Relaxed structures from a DFT study of the Σ9 (221)[1-10] symmetric tilt grain boundary in bcc W

They can include metastable forms and reference structures, such as a clean host or a free molecule. Learned potentials proposed many of the starting structures, and made any amorphous part.

One form of the boundary (W48), relaxed in r2SCAN:
{"group": "Cmc2_1", "cell": {"a": 4.482, "b": 13.445, "c": 25.982}, "sites": [["W", "4a", 0, 0.0024, 0.3473], ["W", "4a", 0, 0.0059, 0.7142], ["W", "4a", 0, 0.0514, 0.1119], ["W", "4a", 0, 0.0585, 0.4494], ["W", "4a", 0, 0.1081, 0.0098], ["W", "4a", 0, 0.1146, 0.5507], ["W", "4a", 0, 0.1635, 0.9075], ["W", "4a", 0, 0.1697, 0.2808], ["W", "4a", 0, 0.1699, 0.6547], ["W", "4a", 0, 0.2185, 0.7993], ["W", "4a", 0, 0.2191, 0.1731], ["W", "4a", 0, 0.225, 0.3872], ["W", "4a", 0, 0.274, 0.0712], ["W", "4a", 0, 0.2809, 0.4899], ["W", "4a", 0, 0.3296, 0.9693], ["W", "4a", 0, 0.3362, 0.591], ["W", "4a", 0, 0.3805, 0.2295], ["W", "4a", 0, 0.3825, 0.8707], ["W", "4a", 0, 0.3862, 0.3303], ["W", "4a", 0, 0.3882, 0.6889], ["W", "4a", 0, 0.4404, 0.1315], ["W", "4a", 0, 0.4454, 0.7797], ["W", "4a", 0, 0.4468, 0.4296], ["W", "4a", 0, 0.4965, 0.0307]]}

One form of the boundary (W98), relaxed in r2SCAN:
98
Lattice="8.9633 0 0 2.2408 6.7224 0 0 0 26.4339" pbc="T T T"
W 3.355 5.163 0.263
W 7.834 5.176 0.265
W 5.594 3.674 0.822
W 10.076 3.678 0.8
W 3.355 2.187 1.318
W 7.831 2.198 1.323
W 1.111 0.688 1.816
W 5.594 0.717 1.847
W 5.601 5.896 2.375
W 10.067 5.91 2.359
W 3.363 4.416 2.893
W 7.825 4.428 2.899
W 1.11 2.95 3.46
W 5.595 2.936 3.617
W 3.304 1.443 3.905
W 7.883 1.455 3.905
W 3.338 6.582 4.376
W 7.852 6.638 4.449
W 10.059 5.309 5.072
W 5.62 5.358 5.116
W 3.246 3.682 5.538
W 7.94 3.713 5.565
W 1.112 1.654 6.125
W 4.3 1.39 6.362
W 6.957 1.374 6.37
W 5.597 3.718 7.124
W 10.089 3.852 7.294
W 7.834 5.537 7.519
W 3.383 5.342 7.622
W 5.537 6.7 8.254
W 10.167 6.708 8.279
W 1.132 1.542 8.804
W 5.608 1.537 8.782
W 7.84 3.046 9.141
W 3.377 3.029 9.177
W 5.62 4.519 9.779
W 10.085 4.545 9.842
W 3.375 6.005 10.34
W 7.844 6.009 10.313
W 3.374 0.808 10.862
W 7.846 0.821 10.864
W 1.129 2.293 11.377
W 5.611 2.298 11.384
W 3.377 3.781 11.89
W 7.844 3.787 11.885
W 5.611 5.276 12.43
W 10.091 5.277 12.428
W 1.132 0.053 12.958
W 5.606 0.052 12.959
W 3.37 1.546 13.482
W 7.849 1.56 13.48
W 1.128 3.045 14.017
W 5.61 3.049 14.039
W 3.373 4.525 14.54
W 7.849 4.535 14.535
W 10.093 6.034 15.033
W 5.61 6.006 15.064
W 1.137 0.812 15.576
W 5.603 0.826 15.592
W 3.379 2.295 16.116
W 7.841 2.306 16.11
W 10.094 3.773 16.677
W 5.609 3.786 16.834
W 3.321 5.267 17.122
W 7.9 5.279 17.121
W 7.866 0.14 17.593
W 3.352 0.084 17.666
W 1.145 1.413 18.288
W 5.584 1.364 18.333
W 3.264 3.01 18.782
W 7.958 3.041 18.755
W 10.092 5.069 19.342
W 4.247 5.348 19.587
W 6.904 5.333 19.579
W 5.607 3.005 20.341
W 1.115 2.87 20.511
W 3.37 1.185 20.736
W 7.821 1.38 20.839
W 1.037 0.014 21.496
W 5.667 0.022 21.471
W 5.596 5.185 21.999
W 10.072 5.181 22.021
W 3.364 3.677 22.358
W 7.827 3.693 22.394
W 5.584 2.204 22.996
W 1.119 2.178 23.059
W 3.36 0.713 23.529
W 7.829 0.717 23.557
W 3.358 5.901 24.081
W 7.83 5.915 24.079
W 5.593 4.425 24.601
W 10.076 4.43 24.594
W 3.36 2.936 25.102
W 7.827 2.941 25.107
W 1.113 1.445 25.645
W 5.593 1.446 25.647
W 5.598 6.67 26.176
W 10.072 6.67 26.175

One form of the boundary (W48), relaxed in r2SCAN:
{"group": "Cmc2_1", "cell": {"a": 4.482, "b": 13.445, "c": 25.982}, "sites": [["W", "4a", 0, 0.0035, 0.9718], ["W", "4a", 0, 0.0532, 0.5728], ["W", "4a", 0, 0.0546, 0.2227], ["W", "4a", 0, 0.0596, 0.871], ["W", "4a", 0, 0.1118, 0.3136], ["W", "4a", 0, 0.1138, 0.6722], ["W", "4a", 0, 0.1175, 0.1318], ["W", "4a", 0, 0.1195, 0.773], ["W", "4a", 0, 0.1638, 0.4114], ["W", "4a", 0, 0.1704, 0.0331], ["W", "4a", 0, 0.219, 0.5126], ["W", "4a", 0, 0.226, 0.9313], ["W", "4a", 0, 0.275, 0.6152], ["W", "4a", 0, 0.2809, 0.8294], ["W", "4a", 0, 0.2815, 0.2032], ["W", "4a", 0, 0.3301, 0.3478], ["W", "4a", 0, 0.3303, 0.7217], ["W", "4a", 0, 0.3365, 0.0949], ["W", "4a", 0, 0.3854, 0.4517], ["W", "4a", 0, 0.3919, 0.9926], ["W", "4a", 0, 0.4415, 0.5531], ["W", "4a", 0, 0.4486, 0.8906], ["W", "4a", 0, 0.4941, 0.2882], ["W", "4a", 0, 0.4976, 0.6551]]}

One form of the boundary (W146), relaxed in r2SCAN:
146
Lattice="11.2041 -6.7224 0 2.2408 6.7224 0 0 0 26.2755" pbc="T T T"
W 6.723 -3.209 0.012
W 11.212 -3.199 0
W 4.484 3.513 0.014
W 8.972 -4.697 0.516
W 2.249 2.024 0.52
W 6.716 2.012 0.552
W 11.214 -6.19 1.064
W 4.485 0.52 1.098
W 8.957 0.52 1.082
W 2.246 -0.962 1.601
W 6.722 -0.965 1.593
W 11.213 -0.967 1.581
W 4.48 -2.45 2.125
W 8.968 -2.435 2.094
W 2.252 4.271 2.164
W 6.708 -3.986 2.637
W 11.246 -3.947 2.618
W 4.463 2.753 2.645
W 2.244 1.348 3.115
W 11.211 1.29 3.074
W 6.719 1.242 3.196
W 2.259 6.507 3.745
W 8.983 -0.237 3.838
W 4.466 -0.248 3.854
W 6.724 -1.781 4.165
W 11.266 -1.734 4.153
W 4.443 4.987 4.169
W 9.061 -3.278 4.638
W 6.632 3.408 4.693
W 8.963 2.224 5.434
W 11.305 -4.481 5.482
W 2.229 0.7 5.542
W 11.254 0.652 5.542
W 4.373 2.235 5.462
W 6.721 0.349 5.775
W 2.239 3.846 6.087
W 5.428 -2 6.591
W 8.053 -2.011 6.587
W 11.05 -1.504 6.827
W 4.611 5.223 6.834
W 11.196 -6.606 7.26
W 4.449 0.313 7.347
W 9.005 0.336 7.344
W 6.731 1.936 7.808
W 8.986 -4.938 7.865
W 2.211 1.708 7.904
W 11.2 -3.581 8.37
W 4.45 3.185 8.402
W 6.753 -3.534 8.475
W 2.226 4.669 8.844
W 4.454 -1.994 9.032
W 8.991 -2.007 9.028
W 6.725 -0.511 9.319
W 2.209 -0.546 9.445
W 11.217 -0.534 9.432
W 11.193 -5.782 9.969
W 4.491 0.975 9.998
W 8.954 0.967 10.016
W 8.972 -4.284 10.521
W 2.227 2.449 10.497
W 6.719 2.451 10.522
W 11.214 -2.783 11.035
W 4.461 3.953 11.038
W 6.722 -2.747 11.072
W 2.229 5.436 11.539
W 4.478 -1.264 11.582
W 8.964 -1.267 11.581
W 2.229 0.215 12.085
W 6.724 0.215 12.083
W 11.203 0.21 12.098
W 11.196 -5.018 12.622
W 4.48 1.705 12.618
W 8.963 1.715 12.632
W 2.233 3.199 13.138
W 8.961 -3.513 13.152
W 6.721 3.209 13.15
W 6.728 -2.012 13.69
W 11.196 -2.024 13.658
W 4.473 4.697 13.654
W 4.488 -0.52 14.22
W 8.96 -0.52 14.236
W 2.231 6.19 14.201
W 2.232 0.967 14.719
W 6.723 0.965 14.73
W 11.199 0.962 14.739
W 4.477 2.435 15.232
W 11.193 -4.271 15.302
W 8.965 2.45 15.262
W 8.982 -2.753 15.782
W 2.199 3.947 15.756
W 6.737 3.986 15.775
W 2.234 -1.29 16.211
W 11.201 -1.348 16.253
W 6.725 -1.242 16.334
W 11.186 -6.507 16.883
W 4.462 0.237 16.976
W 8.979 0.248 16.991
W 9.002 -4.987 17.307
W 2.179 1.734 17.291
W 6.721 1.781 17.303
W 6.813 -3.408 17.831
W 4.384 3.278 17.776
W 4.482 -2.224 18.572
W 9.072 -2.235 18.6
W 2.14 4.481 18.62
W 2.191 -0.652 18.68
W 11.216 -0.7 18.68
W 6.724 -0.349 18.913
W 11.206 -3.846 19.225
W 5.392 2.011 19.725
W 8.017 2 19.729
W 8.834 -5.223 19.971
W 2.395 1.504 19.965
W 2.249 6.606 20.397
W 4.44 -0.336 20.482
W 8.996 -0.313 20.485
W 6.714 -1.936 20.945
W 11.234 -1.708 21.041
W 4.459 4.938 21.003
W 8.994 -3.185 21.539
W 2.245 3.581 21.508
W 6.692 3.534 21.613
W 11.219 -4.669 21.982
W 4.454 2.007 22.166
W 8.991 1.994 22.17
W 6.72 0.511 22.457
W 2.227 0.534 22.57
W 11.235 0.546 22.583
W 8.953 -0.975 23.136
W 2.252 5.782 23.106
W 4.491 -0.967 23.154
W 11.218 -2.449 23.635
W 6.726 -2.451 23.66
W 4.473 4.284 23.659
W 8.984 -3.953 24.176
W 6.723 2.747 24.21
W 2.231 2.783 24.172
W 11.216 -5.436 24.676
W 4.481 1.267 24.719
W 8.967 1.264 24.72
W 2.242 -0.21 25.236
W 6.721 -0.215 25.22
W 11.216 -0.215 25.222
W 4.481 -1.715 25.77
W 8.965 -1.705 25.756
W 2.249 5.018 25.76

The boundary's supercell (W148), relaxed in r2SCAN:
148
Lattice="11.2041 -6.7224 0 2.2408 6.7224 0 0 0 26.5355" pbc="T T T"
W 3.458 0.002 0.201
W 7.938 -0.003 0.238
W 12.431 0.003 0.265
W 5.699 -1.504 0.739
W 3.461 5.228 0.75
W 10.187 -1.496 0.795
W 7.938 -3 1.326
W 12.428 -2.989 1.328
W 5.698 3.735 1.261
W 10.187 -4.471 1.846
W 3.463 2.248 1.806
W 7.934 2.236 1.793
W 5.691 0.743 2.286
W 1.237 0.78 2.347
W 10.18 0.761 2.354
W 3.464 -0.756 2.83
W 7.933 -0.786 2.865
W 12.43 -0.749 2.899
W 5.692 -2.258 3.371
W 10.182 -2.259 3.426
W 3.459 4.513 3.352
W 5.689 2.999 3.921
W 7.925 -3.749 4.097
W 1.246 3.015 4.081
W 7.882 1.484 4.347
W 10.204 -5.207 4.431
W 3.517 1.51 4.426
W 5.674 -0.103 4.869
W 10.122 -0.071 4.942
W 1.323 -0.026 4.947
W 3.457 -1.413 5.554
W 7.884 -1.38 5.596
W 12.424 -1.224 5.664
W 3.519 3.834 5.901
W 5.533 -2.994 6.039
W 10.165 -2.97 6.099
W 5.875 1.678 6.624
W 11.539 -5.354 6.885
W 8.976 -5.321 6.873
W 8.663 1.358 6.856
W 3.12 1.688 7.119
W 7.749 -2.993 7.645
W 12.408 -2.959 7.672
W 5.464 3.819 7.849
W 10.01 -1.224 8.043
W 5.489 -1.395 8.162
W 3.287 5.34 8.176
W 7.66 -0.05 8.764
W 12.292 -0.065 8.806
W 3.246 -0.082 8.898
W 5.449 1.497 9.313
W 9.974 1.501 9.31
W 1.069 1.503 9.389
W 10.004 -3.728 9.609
W 7.726 2.991 9.681
W 3.27 3.001 9.813
W 7.76 -2.247 10.302
W 12.222 -2.248 10.342
W 5.501 4.49 10.414
W 9.984 -0.767 10.829
W 5.506 -0.768 10.875
W 3.254 5.962 10.916
W 9.985 -5.955 11.397
W 7.739 0.764 11.372
W 3.266 0.752 11.458
W 7.747 -4.473 11.892
W 1.022 2.248 11.944
W 5.503 2.235 11.932
W 5.509 -2.99 12.415
W 9.989 -2.995 12.402
W 3.256 3.731 12.479
W 7.751 -1.495 12.942
W 3.261 -1.503 13.005
W 12.219 -1.501 12.984
W 1.014 -0.003 13.533
W 5.507 0.003 13.505
W 9.987 -0.002 13.469
W 9.984 -5.228 14.018
W 7.746 1.504 14.007
W 3.258 1.496 14.063
W 7.747 -3.735 14.528
W 1.017 2.989 14.596
W 5.507 3 14.594
W 5.511 -2.236 15.061
W 9.982 -2.248 15.073
W 3.258 4.471 15.113
W 3.265 -0.761 15.622
W 12.208 -0.78 15.615
W 7.753 -0.743 15.554
W 5.512 0.786 16.132
W 9.981 0.756 16.097
W 1.015 0.749 16.167
W 9.986 -4.513 16.62
W 7.752 2.258 16.639
W 3.263 2.259 16.694
W 7.756 -2.999 17.189
W 12.199 -3.015 17.349
W 5.52 3.749 17.364
W 5.563 -1.484 17.615
W 9.928 -1.51 17.694
W 3.241 5.207 17.699
W 7.771 0.103 18.137
W 12.121 0.026 18.215
W 3.323 0.071 18.21
W 9.988 1.413 18.822
W 1.021 1.224 18.932
W 5.561 1.38 18.864
W 9.926 -3.834 19.168
W 7.912 2.994 19.307
W 3.279 2.97 19.367
W 7.57 -1.678 19.891
W 4.782 -1.358 20.124
W 4.469 5.321 20.141
W 1.906 5.354 20.152
W 10.325 -1.688 20.387
W 1.037 2.959 20.94
W 5.696 2.993 20.913
W 7.981 -3.819 21.117
W 3.435 1.224 21.31
W 10.158 -5.34 21.444
W 7.956 1.395 21.43
W 5.785 0.05 22.031
W 1.153 0.065 22.074
W 10.199 0.082 22.166
W 3.471 -1.501 22.578
W 7.995 -1.497 22.581
W 12.376 -1.503 22.657
W 5.719 -2.991 22.949
W 3.441 3.728 22.876
W 10.175 -3.001 23.081
W 1.223 2.248 23.61
W 5.685 2.247 23.57
W 7.944 -4.49 23.682
W 3.461 0.767 24.097
W 7.939 0.768 24.143
W 10.191 -5.962 24.183
W 5.706 -0.764 24.64
W 10.179 -0.752 24.725
W 3.46 5.955 24.665
W 7.941 -2.235 25.199
W 12.423 -2.248 25.212
W 5.698 4.473 25.159
W 10.189 -3.731 25.747
W 3.456 2.995 25.67
W 7.936 2.99 25.683
W 5.694 1.495 26.21
W 1.226 1.501 26.251
W 10.184 1.503 26.273

The cleaved cell (W148), relaxed in r2SCAN:
148
Lattice="11.2041 -6.7224 0 2.2408 6.7224 0 0 0 39.5355" pbc="T T F"
W 5.518 0.88 7.049
W 10.006 0.88 7.042
W 1.037 0.877 7.051
W 10.001 -4.421 7.487
W 3.273 2.305 7.487
W 7.758 2.302 7.484
W 7.759 -2.926 7.963
W 12.243 -2.927 7.971
W 5.516 3.796 7.97
W 5.512 -1.462 8.413
W 9.998 -1.461 8.411
W 3.272 5.257 8.418
W 3.272 0.002 8.838
W 7.756 0.003 8.833
W 12.239 0 8.837
W 1.036 1.514 9.463
W 5.513 1.518 9.459
W 9.999 1.515 9.453
W 9.998 -3.725 9.98
W 3.273 2.998 9.984
W 7.755 3 9.976
W 7.759 -2.223 10.49
W 12.24 -2.227 10.504
W 5.513 4.499 10.501
W 5.513 -0.736 11.022
W 10.001 -0.74 11.018
W 3.275 5.983 11.032
W 10.001 -5.959 11.561
W 3.271 0.767 11.571
W 7.756 0.767 11.554
W 7.758 -4.462 12.108
W 1.035 2.258 12.125
W 5.511 2.266 12.119
W 5.512 -2.959 12.624
W 10.001 -2.97 12.632
W 3.274 3.756 12.649
W 7.76 -1.463 13.136
W 3.271 -1.466 13.155
W 12.24 -1.475 13.159
W 1.032 0.016 13.696
W 5.512 0.029 13.676
W 10.003 0.019 13.668
W 10.003 -5.218 14.208
W 3.272 1.512 14.225
W 7.755 1.524 14.197
W 7.759 -3.72 14.716
W 1.037 3 14.759
W 5.517 3.018 14.753
W 5.52 -2.213 15.234
W 9.999 -2.231 15.257
W 3.274 4.489 15.275
W 7.763 -0.726 15.738
W 12.228 -0.766 15.79
W 3.275 -0.743 15.78
W 1.032 0.765 16.332
W 5.522 0.803 16.3
W 9.993 0.772 16.281
W 10.005 -4.494 16.799
W 7.762 2.276 16.814
W 3.277 2.277 16.856
W 7.767 -2.975 17.364
W 12.217 -2.996 17.523
W 5.533 3.772 17.525
W 5.567 -1.462 17.783
W 9.94 -1.489 17.867
W 3.254 5.227 17.863
W 7.779 0.114 18.322
W 12.135 0.045 18.388
W 3.333 0.087 18.372
W 5.567 1.406 19.028
W 10.001 1.436 18.992
W 1.035 1.242 19.103
W 9.951 -3.811 19.347
W 3.298 2.985 19.53
W 7.915 3.011 19.476
W 7.59 -1.7 20.046
W 4.804 -1.333 20.297
W 4.493 5.34 20.302
W 1.932 5.364 20.317
W 10.347 -1.648 20.545
W 1.056 2.975 21.108
W 5.712 3.011 21.089
W 7.99 -3.815 21.288
W 3.447 1.26 21.488
W 10.169 -5.329 21.614
W 7.964 1.414 21.604
W 1.169 0.076 22.236
W 5.792 0.073 22.203
W 10.209 0.098 22.346
W 3.485 -1.488 22.752
W 8.002 -1.489 22.751
W 12.387 -1.498 22.824
W 5.73 -2.977 23.13
W 3.46 3.742 23.055
W 10.186 -2.995 23.247
W 5.703 2.259 23.747
W 1.237 2.255 23.779
W 7.953 -4.479 23.854
W 10.206 -5.954 24.349
W 3.476 0.778 24.269
W 7.95 0.78 24.318
W 5.719 -0.749 24.813
W 3.473 5.963 24.829
W 10.191 -0.743 24.886
W 5.712 4.485 25.323
W 7.956 -2.215 25.359
W 12.433 -2.239 25.367
W 3.473 3.007 25.835
W 10.2 -3.717 25.902
W 7.95 3.01 25.856
W 1.238 1.514 26.4
W 5.71 1.52 26.378
W 10.192 1.515 26.43
W 3.474 0.017 26.896
W 7.949 0.016 26.931
W 12.438 0.015 26.946
W 5.709 -1.478 27.425
W 3.474 5.235 27.427
W 10.197 -1.492 27.501
W 7.954 -2.984 28.021
W 12.439 -2.987 28.014
W 5.709 3.746 27.978
W 10.194 -4.48 28.544
W 3.477 2.243 28.512
W 7.948 2.246 28.523
W 1.238 0.751 29.044
W 5.716 0.758 29.039
W 10.184 0.743 29.086
W 7.949 -0.751 29.58
W 3.47 -0.738 29.56
W 12.44 -0.742 29.588
W 5.702 -2.221 30.082
W 3.479 4.497 30.087
W 10.198 -2.264 30.232
W 7.956 -3.723 30.671
W 1.233 2.993 30.668
W 5.706 2.98 30.692
W 10.194 -5.204 31.088
W 3.476 1.523 31.135
W 7.951 1.539 31.135
W 5.723 0.047 31.57
W 1.218 0.057 31.574
W 10.194 0.057 31.578
W 7.919 -1.401 32.033
W 12.492 -1.416 32.047
W 3.461 -1.416 32.052
W 5.707 -2.866 32.483
W 3.467 3.86 32.493

The cleaved cell (W148), relaxed in r2SCAN:
148
Lattice="11.2041 -6.7224 0 2.2408 6.7224 0 0 0 39.5355" pbc="T T F"
W 12.209 -2.864 6.633
W 5.494 -1.386 7.118
W 10.008 -1.387 7.07
W 3.206 5.353 7.086
W 3.262 0.058 7.541
W 7.712 0.055 7.544
W 12.198 0.063 7.545
W 1.007 1.542 7.974
W 5.479 1.537 8.038
W 9.971 1.534 8.017
W 9.963 -3.725 8.444
W 3.245 3.004 8.454
W 7.726 3.007 8.48
W 7.735 -2.249 8.882
W 5.472 4.47 8.899
W 12.208 -2.222 9.024
W 5.48 -0.737 9.527
W 9.969 -0.734 9.525
W 3.245 5.983 9.54
W 7.718 0.748 10.037
W 3.24 0.751 10.046
W 9.974 -5.968 10.062
W 7.729 -4.473 10.567
W 1.006 2.245 10.594
W 5.479 2.253 10.575
W 5.485 -2.98 11.077
W 9.97 -2.986 11.096
W 3.244 3.738 11.112
W 3.243 -1.485 11.633
W 7.729 -1.481 11.616
W 12.211 -1.483 11.683
W 1.006 0.011 12.199
W 5.479 0.022 12.174
W 9.97 0.02 12.167
W 9.971 -5.208 12.706
W 3.244 1.512 12.721
W 7.721 1.521 12.691
W 7.727 -3.712 13.205
W 5.486 3.022 13.243
W 1.008 3.003 13.257
W 5.486 -2.216 13.727
W 9.962 -2.234 13.757
W 3.25 4.487 13.774
W 7.732 -0.728 14.231
W 12.198 -0.768 14.284
W 3.244 -0.748 14.276
W 1.003 0.76 14.824
W 5.49 0.798 14.789
W 9.962 0.769 14.768
W 9.974 -4.499 15.285
W 3.249 2.271 15.343
W 7.729 2.272 15.297
W 7.736 -2.988 15.854
W 12.188 -3.002 16.001
W 5.504 3.765 16.011
W 5.539 -1.47 16.27
W 9.912 -1.499 16.358
W 3.224 5.22 16.355
W 7.749 0.112 16.806
W 12.108 0.045 16.88
W 3.302 0.092 16.867
W 5.54 1.409 17.512
W 9.969 1.438 17.48
W 1.008 1.253 17.584
W 9.925 -3.825 17.837
W 3.264 2.984 18.029
W 7.889 3.011 17.975
W 7.549 -1.684 18.553
W 4.765 -1.34 18.787
W 4.457 5.336 18.796
W 1.888 5.371 18.813
W 10.308 -1.682 19.05
W 1.031 2.974 19.606
W 5.683 3.006 19.584
W 7.97 -3.817 19.782
W 3.424 1.234 19.969
W 10.15 -5.332 20.107
W 7.938 1.407 20.096
W 1.143 0.071 20.736
W 5.772 0.057 20.698
W 10.188 0.09 20.824
W 3.463 -1.488 21.243
W 7.983 -1.486 21.241
W 12.365 -1.496 21.317
W 3.438 3.741 21.537
W 5.707 -2.976 21.611
W 10.165 -2.991 21.741
W 5.68 2.258 22.238
W 7.929 -4.479 22.342
W 1.216 2.254 22.268
W 10.18 -5.957 22.838
W 3.455 0.777 22.757
W 7.93 0.778 22.808
W 5.699 -0.751 23.31
W 3.453 5.96 23.327
W 10.168 -0.745 23.381
W 5.692 4.483 23.828
W 7.929 -2.222 23.861
W 12.416 -2.242 23.867
W 3.451 2.996 24.337
W 10.177 -3.727 24.397
W 7.928 3.003 24.359
W 1.22 1.501 24.896
W 5.686 1.505 24.875
W 10.17 1.511 24.924
W 3.453 0.01 25.407
W 7.928 0.018 25.44
W 12.417 0.01 25.447
W 5.695 -1.476 25.949
W 3.448 5.236 25.948
W 10.173 -1.476 25.981
W 7.931 -2.973 26.489
W 12.416 -2.978 26.482
W 5.69 3.743 26.451
W 10.173 -4.47 27.012
W 3.452 2.26 26.988
W 7.932 2.256 26.998
W 1.209 0.76 27.54
W 5.693 0.756 27.529
W 10.173 0.754 27.567
W 3.448 -0.731 28.02
W 7.931 -0.752 28.094
W 12.417 -0.752 28.094
W 5.682 -2.23 28.602
W 10.175 -2.236 28.633
W 3.455 4.488 28.601
W 1.226 2.996 29.141
W 5.691 2.987 29.105
W 7.916 -3.73 29.151
W 3.454 1.496 29.635
W 10.172 -5.217 29.669
W 7.932 1.5 29.66
W 1.191 -0.002 30.222
W 5.717 -0.042 30.233
W 10.176 -0.011 30.275
W 3.443 -1.465 30.619
W 7.928 -1.483 30.724
W 12.433 -1.477 30.716
W 10.184 -2.938 31.16
W 5.633 -2.953 31.297
W 3.507 3.777 31.287
W 7.946 -4.433 31.643
W 1.218 2.28 31.629
W 5.676 2.26 31.65
W 10.173 -5.84 32.085
W 3.423 0.811 32.051
W 7.959 0.882 32.074
W 5.726 4.436 32.902
